Relaxed surfaces of Ru2TaSn (I4/mmm)

Miller indices refer to the conventional cell with roughly a = 4.3 Å, c = 6.9 Å. A slab's termination, or an adsorbate's site, needn't be the most stable one. Unless it was free, the lattice is the bulk crystal's, which may come from another functional.

A (112) slab (8 Ru, 4 Sn and 4 Ta atoms), relaxed in RPBE:
16
Lattice="4.6639 0 0 0 6.1416 0 0 0 21.8337" pbc="T T F"
Sn 2.483 0 7.113
Ru 0.15 1.502 7.639
Ta 2.484 3.071 7.639
Ru 0.15 4.64 7.639
Ta 0.154 0 9.686
Ru 2.484 1.521 9.732
Ru 2.484 4.62 9.732
Sn 0.152 3.071 9.806
Sn 2.49 0 12.028
Ru 0.158 1.549 12.102
Ta 2.488 3.071 12.147
Ru 0.158 4.592 12.102
Ta 0.158 0 14.194
Ru 2.492 1.569 14.195
Ru 2.492 4.573 14.195
Sn 0.159 3.071 14.721

A (112) slab with C added as an adsorbate (1 C, 16 Ru, 8 Sn and 8 Ta atoms), relaxed in RPBE with the first 16 atoms held:
33
Lattice="4.6639 6.1416 0 -4.6639 6.1416 0 0 0 21.8337" pbc="T T F"
Sn -2.181 6.142 5.863
Sn 2.483 6.142 5.863
Ru 0.15 1.502 6.389
Ta -2.18 3.071 6.389
Ru 0.15 4.64 6.389
Ru 0.15 7.643 6.389
Ta -2.18 9.212 6.389
Ru 0.15 10.781 6.389
Ta -4.51 6.142 8.436
Ta 0.154 6.142 8.436
Ru -2.18 4.62 8.482
Ru 2.484 4.62 8.482
Ru -2.18 7.663 8.482
Ru 2.484 7.663 8.482
Sn 0.152 3.071 8.556
Sn 0.152 9.212 8.556
Ru 0.076 1.554 10.836
Sn -2.26 6.141 10.772
Sn 2.425 6.142 10.789
Ru 0.075 10.729 10.837
Ta -2.226 3.059 10.864
Ru 0.074 4.593 10.87
Ru 0.073 7.69 10.87
Ta -2.226 9.224 10.863
Ru -2.325 4.51 12.935
Ru -2.324 7.771 12.934
Ta -4.485 6.143 12.976
Ta -0.08 6.143 13.003
Ru 2.196 4.69 13.069
Ru 2.191 7.593 13.072
Sn -0.02 3.067 13.455
Sn -0.023 9.219 13.456
C 3.07 6.144 14.049

A (112) slab with O added as an adsorbate (1 O, 16 Ru, 8 Sn and 8 Ta atoms), relaxed in RPBE with the first 16 atoms held:
33
Lattice="4.6639 6.1416 0 -4.6639 6.1416 0 0 0 21.8337" pbc="T T F"
Sn -2.181 6.142 5.863
Sn 2.483 6.142 5.863
Ru 0.15 1.502 6.389
Ta -2.18 3.071 6.389
Ru 0.15 4.64 6.389
Ru 0.15 7.643 6.389
Ta -2.18 9.212 6.389
Ru 0.15 10.781 6.389
Ta -4.51 6.142 8.436
Ta 0.154 6.142 8.436
Ru -2.18 4.62 8.482
Ru 2.484 4.62 8.482
Ru -2.18 7.663 8.482
Ru 2.484 7.663 8.482
Sn 0.152 3.071 8.556
Sn 0.152 9.212 8.556
Ru 0.154 1.581 10.782
Ru 0.154 4.626 10.842
Sn -2.25 6.142 10.791
Sn 2.558 6.142 10.792
Ru 0.154 7.657 10.842
Ru 0.154 10.702 10.782
Ta -2.179 3.071 10.883
Ta -2.179 9.212 10.883
Ru -2.168 4.561 12.926
Ru 2.477 4.561 12.926
Ta 0.156 6.142 12.933
Ru -2.168 7.722 12.926
Ru 2.477 7.722 12.926
Sn 0.153 3.087 13.395
Ta -4.502 6.142 13.397
Sn 0.153 9.197 13.395
O -4.489 6.142 15.151

A (112) slab with O added as an adsorbate (1 O, 16 Ru, 8 Sn and 8 Ta atoms), relaxed in RPBE with the first 16 atoms held:
33
Lattice="4.6639 6.1416 0 -4.6639 6.1416 0 0 0 21.8337" pbc="T T F"
Sn -2.181 6.142 5.863
Sn 2.483 6.142 5.863
Ru 0.15 1.502 6.389
Ta -2.18 3.071 6.389
Ru 0.15 4.64 6.389
Ru 0.15 7.643 6.389
Ta -2.18 9.212 6.389
Ru 0.15 10.781 6.389
Ta -4.51 6.142 8.436
Ta 0.154 6.142 8.436
Ru -2.18 4.62 8.482
Ru 2.484 4.62 8.482
Ru -2.18 7.663 8.482
Ru 2.484 7.663 8.482
Sn 0.152 3.071 8.556
Sn 0.152 9.212 8.556
Sn -2.167 6.142 10.741
Ru 0.187 1.551 10.845
Sn 2.526 6.142 10.769
Ru 0.187 10.733 10.845
Ta -2.148 3.085 10.902
Ru 0.179 4.591 10.855
Ru 0.179 7.693 10.855
Ta -2.148 9.198 10.902
Ru 2.529 4.557 12.952
Ru -2.034 4.697 12.961
Ta -4.59 6.142 13.025
Ta 0.258 6.142 12.974
Ru -2.034 7.586 12.961
Ru 2.529 7.726 12.952
Sn 0.186 3.113 13.419
Sn 0.186 9.17 13.419
O -3.17 6.142 14.285

A (112) slab with O added as an adsorbate (1 O, 16 Ru, 8 Sn and 8 Ta atoms), relaxed in RPBE with the first 16 atoms held:
33
Lattice="4.6639 6.1416 0 -4.6639 6.1416 0 0 0 21.8337" pbc="T T F"
Sn -2.181 6.142 5.863
Sn 2.483 6.142 5.863
Ru 0.15 1.502 6.389
Ta -2.18 3.071 6.389
Ru 0.15 4.64 6.389
Ru 0.15 7.643 6.389
Ta -2.18 9.212 6.389
Ru 0.15 10.781 6.389
Ta -4.51 6.142 8.436
Ta 0.154 6.142 8.436
Ru -2.18 4.62 8.482
Ru 2.484 4.62 8.482
Ru -2.18 7.663 8.482
Ru 2.484 7.663 8.482
Sn 0.152 3.071 8.556
Sn 0.152 9.212 8.556
Ru 0.14 4.622 10.83
Sn -2.217 6.141 10.783
Sn 2.517 6.156 10.762
Ru 0.16 7.69 10.841
Ru 0.161 10.722 10.798
Ru 0.142 1.568 10.874
Ta -2.19 3.068 10.936
Ta -2.186 9.225 10.87
Ru 2.489 4.561 12.866
Ta 0.119 6.185 12.95
Ru -2.187 7.711 12.935
Ru -2.17 4.557 12.966
Ru 2.33 7.572 13.009
Ta -4.474 6.158 13.116
Sn 0.188 3.161 13.367
Sn 0.137 9.216 13.435
O 3.777 6.79 14.48

A (112) slab (16 Ru, 8 Sn and 8 Ta atoms), relaxed in RPBE with the first 16 atoms held:
32
Lattice="4.6639 6.1416 0 -4.6639 6.1416 0 0 0 21.8337" pbc="T T F"
Sn -2.181 6.142 5.863
Sn 2.483 6.142 5.863
Ru 0.15 1.502 6.389
Ta -2.18 3.071 6.389
Ru 0.15 4.64 6.389
Ru 0.15 7.643 6.389
Ta -2.18 9.212 6.389
Ru 0.15 10.781 6.389
Ta -4.51 6.142 8.436
Ta 0.154 6.142 8.436
Ru -2.18 4.62 8.482
Ru 2.484 4.62 8.482
Ru -2.18 7.663 8.482
Ru 2.484 7.663 8.482
Sn 0.152 3.071 8.556
Sn 0.152 9.212 8.556
Sn -2.178 6.142 10.778
Sn 2.487 6.142 10.778
Ru 0.154 1.551 10.854
Ta -2.178 3.071 10.901
Ru 0.154 4.592 10.852
Ru 0.154 7.691 10.852
Ta -2.178 9.212 10.901
Ru 0.154 10.732 10.854
Ru -2.177 4.573 12.947
Ru 2.485 4.573 12.947
Ta -4.51 6.142 12.945
Ta 0.154 6.142 12.945
Ru -2.177 7.71 12.947
Ru 2.485 7.71 12.947
Sn 0.154 3.069 13.472
Sn 0.154 9.214 13.472
